Relaxed structures: Ag6TaNbS8

In Ag6TaNbS8, a fraction x of the Ag atoms was replaced by Au. Every composition used one cell of 16 atoms with 6 of these sites, and the atoms and the lattice relaxed.

Ag6TaNbS8 (P-4m2), relaxed in AM05 (VASP):
{"group": "P-4m2", "cell": {"a": 8.448, "c": 5.972}, "sites": [["Ag", "1a", 0, 0, 0], ["Ag", "1b", 0.5, 0.5, 0], ["Ag", "4i", 0.249, 0.249, 0.5], ["Nb", "1d", 0, 0, 0.5], ["S", "4j", 0, 0.2259, 0.2737], ["S", "4k", 0.2752, 0.5, 0.7243], ["Ta", "1c", 0.5, 0.5, 0.5]]}

Ag6TaNbS8 (P-4m2), relaxed in r2SCAN-L (VASP):
{"group": "P-4m2", "cell": {"a": 8.635, "c": 6.105}, "sites": [["Ag", "1a", 0, 0, 0], ["Ag", "1b", 0.5, 0.5, 0], ["Ag", "4i", 0.2488, 0.2488, 0.5], ["Nb", "1d", 0, 0, 0.5], ["S", "4j", 0, 0.2211, 0.2783], ["S", "4k", 0.2794, 0.5, 0.7201], ["Ta", "1c", 0.5, 0.5, 0.5]]}

Ag6TaNbS8 (P-4m2), relaxed in BLYP (SIESTA):
{"group": "P-4m2", "cell": {"a": 8.972, "c": 6.343}, "sites": [["Ag", "1a", 0, 0, 0], ["Ag", "1b", 0.5, 0.5, 0], ["Ag", "4i", 0.2485, 0.2485, 0.5], ["Nb", "1d", 0, 0, 0.5], ["S", "4j", 0, 0.2159, 0.2834], ["S", "4k", 0.2853, 0.5, 0.714], ["Ta", "1c", 0.5, 0.5, 0.5]]}

Ag4Au2TaNbS8 (P-4m2), relaxed in PBEsol (our DFT code):
{"group": "P-4m2", "cell": {"a": 8.432, "c": 5.821}, "sites": [["Ag", "4i", 0.249, 0.249, 0.5], ["Au", "1a", 0, 0, 0], ["Au", "1b", 0.5, 0.5, 0], ["Nb", "1d", 0, 0, 0.5], ["S", "4j", 0, 0.2276, 0.2685], ["S", "4k", 0.2726, 0.5, 0.7296], ["Ta", "1c", 0.5, 0.5, 0.5]]}

Ag4Au2TaNbS8 (P-4m2), relaxed in AM05 (VASP):
{"group": "P-4m2", "cell": {"a": 8.471, "c": 5.834}, "sites": [["Ag", "4i", 0.249, 0.249, 0.5], ["Au", "1a", 0, 0, 0], ["Au", "1b", 0.5, 0.5, 0], ["Nb", "1d", 0, 0, 0.5], ["S", "4j", 0, 0.2266, 0.2686], ["S", "4k", 0.2743, 0.5, 0.7288], ["Ta", "1c", 0.5, 0.5, 0.5]]}

Ag4Au2TaNbS8 (P-4m2), relaxed in r2SCAN-L (VASP):
{"group": "P-4m2", "cell": {"a": 8.662, "c": 5.922}, "sites": [["Ag", "4i", 0.2488, 0.2488, 0.5], ["Au", "1a", 0, 0, 0], ["Au", "1b", 0.5, 0.5, 0], ["Nb", "1d", 0, 0, 0.5], ["S", "4j", 0, 0.2229, 0.2733], ["S", "4k", 0.2774, 0.5, 0.7244], ["Ta", "1c", 0.5, 0.5, 0.5]]}

Ag3Au3TaNbS8 (C222), relaxed in PBEsol (our DFT code):
{"group": "C222", "cell": {"a": 11.662, "b": 11.937, "c": 5.894}, "sites": [["Ag", "2a", 0, 0, 0], ["Ag", "4h", 0, 0.249, 0.5], ["Au", "2b", 0, 0.5, 0], ["Au", "4f", 0.2488, 0, 0.5], ["Nb", "2d", 0, 0, 0.5], ["S", "8l", 0.1153, 0.3862, 0.2699], ["S", "8l", 0.1159, 0.1141, 0.7291], ["Ta", "2c", 0, 0.5, 0.5]]}

Ag3Au3TaNbS8 (C222), relaxed in AM05 (VASP):
{"group": "C222", "cell": {"a": 11.689, "b": 11.993, "c": 5.913}, "sites": [["Ag", "2a", 0, 0, 0], ["Ag", "4h", 0, 0.249, 0.5], ["Au", "2b", 0, 0.5, 0], ["Au", "4f", 0.2489, 0, 0.5], ["Nb", "2d", 0, 0, 0.5], ["S", "8l", 0.1147, 0.3871, 0.2709], ["S", "8l", 0.1159, 0.1136, 0.7282], ["Ta", "2c", 0, 0.5, 0.5]]}

Ag3Au3TaNbS8 (C222), relaxed in r2SCAN+D3(BJ) (our DFT code):
{"group": "C222", "cell": {"a": 11.69, "b": 12.043, "c": 5.925}, "sites": [["Ag", "2a", 0, 0, 0], ["Ag", "4h", 0, 0.249, 0.5], ["Au", "2b", 0, 0.5, 0], ["Au", "4f", 0.2487, 0, 0.5], ["Nb", "2d", 0, 0, 0.5], ["S", "8l", 0.1149, 0.3868, 0.2706], ["S", "8l", 0.1158, 0.1138, 0.7285], ["Ta", "2c", 0, 0.5, 0.5]]}

Ag3Au3TaNbS8 (C222), relaxed in r2SCAN-L (VASP):
{"group": "C222", "cell": {"a": 11.88, "b": 12.275, "c": 6.029}, "sites": [["Ag", "2a", 0, 0, 0], ["Ag", "4h", 0, 0.2489, 0.5], ["Au", "2b", 0, 0.5, 0], ["Au", "4f", 0.2481, 0, 0.5], ["Nb", "2d", 0, 0, 0.5], ["S", "8l", 0.113, 0.3884, 0.2749], ["S", "8l", 0.1134, 0.1119, 0.725], ["Ta", "2c", 0, 0.5, 0.5]]}

Ag3Au3TaNbS8 (C222), relaxed in BLYP (SIESTA):
{"group": "C222", "cell": {"a": 12.306, "b": 12.794, "c": 6.268}, "sites": [["Ag", "2a", 0, 0, 0], ["Ag", "4h", 0, 0.2487, 0.5], ["Au", "2b", 0, 0.5, 0], ["Au", "4f", 0.2473, 0, 0.5], ["Nb", "2d", 0, 0, 0.5], ["S", "8l", 0.11, 0.3913, 0.2816], ["S", "8l", 0.1103, 0.1094, 0.7202], ["Ta", "2c", 0, 0.5, 0.5]]}

AgAu5TaNbS8 (P-4m2), relaxed in PBEsol (our DFT code):
{"group": "P-4m2", "cell": {"a": 8.271, "c": 5.909}, "sites": [["Ag", "1a", 0, 0, 0], ["Au", "1b", 0.5, 0.5, 0], ["Au", "4i", 0.2489, 0.2489, 0.5], ["Nb", "1d", 0, 0, 0.5], ["S", "4j", 0, 0.2326, 0.2703], ["S", "4k", 0.2687, 0.5, 0.731], ["Ta", "1c", 0.5, 0.5, 0.5]]}

AgAu5TaNbS8 (P-4m2), relaxed in AM05 (VASP):
{"group": "P-4m2", "cell": {"a": 8.289, "c": 5.927}, "sites": [["Ag", "1a", 0, 0, 0], ["Au", "1b", 0.5, 0.5, 0], ["Au", "4i", 0.2489, 0.2489, 0.5], ["Nb", "1d", 0, 0, 0.5], ["S", "4j", 0, 0.2324, 0.2713], ["S", "4k", 0.2699, 0.5, 0.7299], ["Ta", "1c", 0.5, 0.5, 0.5]]}

AgAu5TaNbS8 (P-4m2), relaxed in r2SCAN-L (VASP):
{"group": "P-4m2", "cell": {"a": 8.437, "c": 6.051}, "sites": [["Ag", "1a", 0, 0, 0], ["Au", "1b", 0.5, 0.5, 0], ["Au", "4i", 0.2482, 0.2482, 0.5], ["Nb", "1d", 0, 0, 0.5], ["S", "4j", 0, 0.2285, 0.2735], ["S", "4k", 0.2726, 0.5, 0.7265], ["Ta", "1c", 0.5, 0.5, 0.5]]}

Au6TaNbS8 (P-4m2), relaxed in PBEsol (our DFT code):
{"group": "P-4m2", "cell": {"a": 8.282, "c": 5.855}, "sites": [["Au", "1a", 0, 0, 0], ["Au", "1b", 0.5, 0.5, 0], ["Au", "4i", 0.249, 0.249, 0.5], ["Nb", "1d", 0, 0, 0.5], ["S", "4j", 0, 0.2325, 0.2671], ["S", "4k", 0.268, 0.5, 0.7316], ["Ta", "1c", 0.5, 0.5, 0.5]]}

Au6TaNbS8 (P-4m2), relaxed in AM05 (VASP):
{"group": "P-4m2", "cell": {"a": 8.301, "c": 5.869}, "sites": [["Au", "1a", 0, 0, 0], ["Au", "1b", 0.5, 0.5, 0], ["Au", "4i", 0.2491, 0.2491, 0.5], ["Nb", "1d", 0, 0, 0.5], ["S", "4j", 0, 0.232, 0.2676], ["S", "4k", 0.2692, 0.5, 0.7306], ["Ta", "1c", 0.5, 0.5, 0.5]]}

Au6TaNbS8 (P-4m2), relaxed in r2SCAN+D3(BJ) (our DFT code):
{"group": "P-4m2", "cell": {"a": 8.305, "c": 5.871}, "sites": [["Au", "1a", 0, 0, 0], ["Au", "1b", 0.5, 0.5, 0], ["Au", "4i", 0.2489, 0.2489, 0.5], ["Nb", "1d", 0, 0, 0.5], ["S", "4j", 0, 0.2329, 0.2667], ["S", "4k", 0.2681, 0.5, 0.7315], ["Ta", "1c", 0.5, 0.5, 0.5]]}

Au6TaNbS8 (P-4m2), relaxed in r2SCAN-L (VASP):
{"group": "P-4m2", "cell": {"a": 8.453, "c": 5.974}, "sites": [["Au", "1a", 0, 0, 0], ["Au", "1b", 0.5, 0.5, 0], ["Au", "4i", 0.2483, 0.2483, 0.5], ["Nb", "1d", 0, 0, 0.5], ["S", "4j", 0, 0.229, 0.2703], ["S", "4k", 0.2718, 0.5, 0.7275], ["Ta", "1c", 0.5, 0.5, 0.5]]}

Au6TaNbS8 (P-4m2), relaxed in BLYP (SIESTA):
{"group": "P-4m2", "cell": {"a": 8.775, "c": 6.2}, "sites": [["Au", "1a", 0, 0, 0], ["Au", "1b", 0.5, 0.5, 0], ["Au", "4i", 0.2475, 0.2475, 0.5], ["Nb", "1d", 0, 0, 0.5], ["S", "4j", 0, 0.224, 0.2749], ["S", "4k", 0.2776, 0.5, 0.7213], ["Ta", "1c", 0.5, 0.5, 0.5]]}
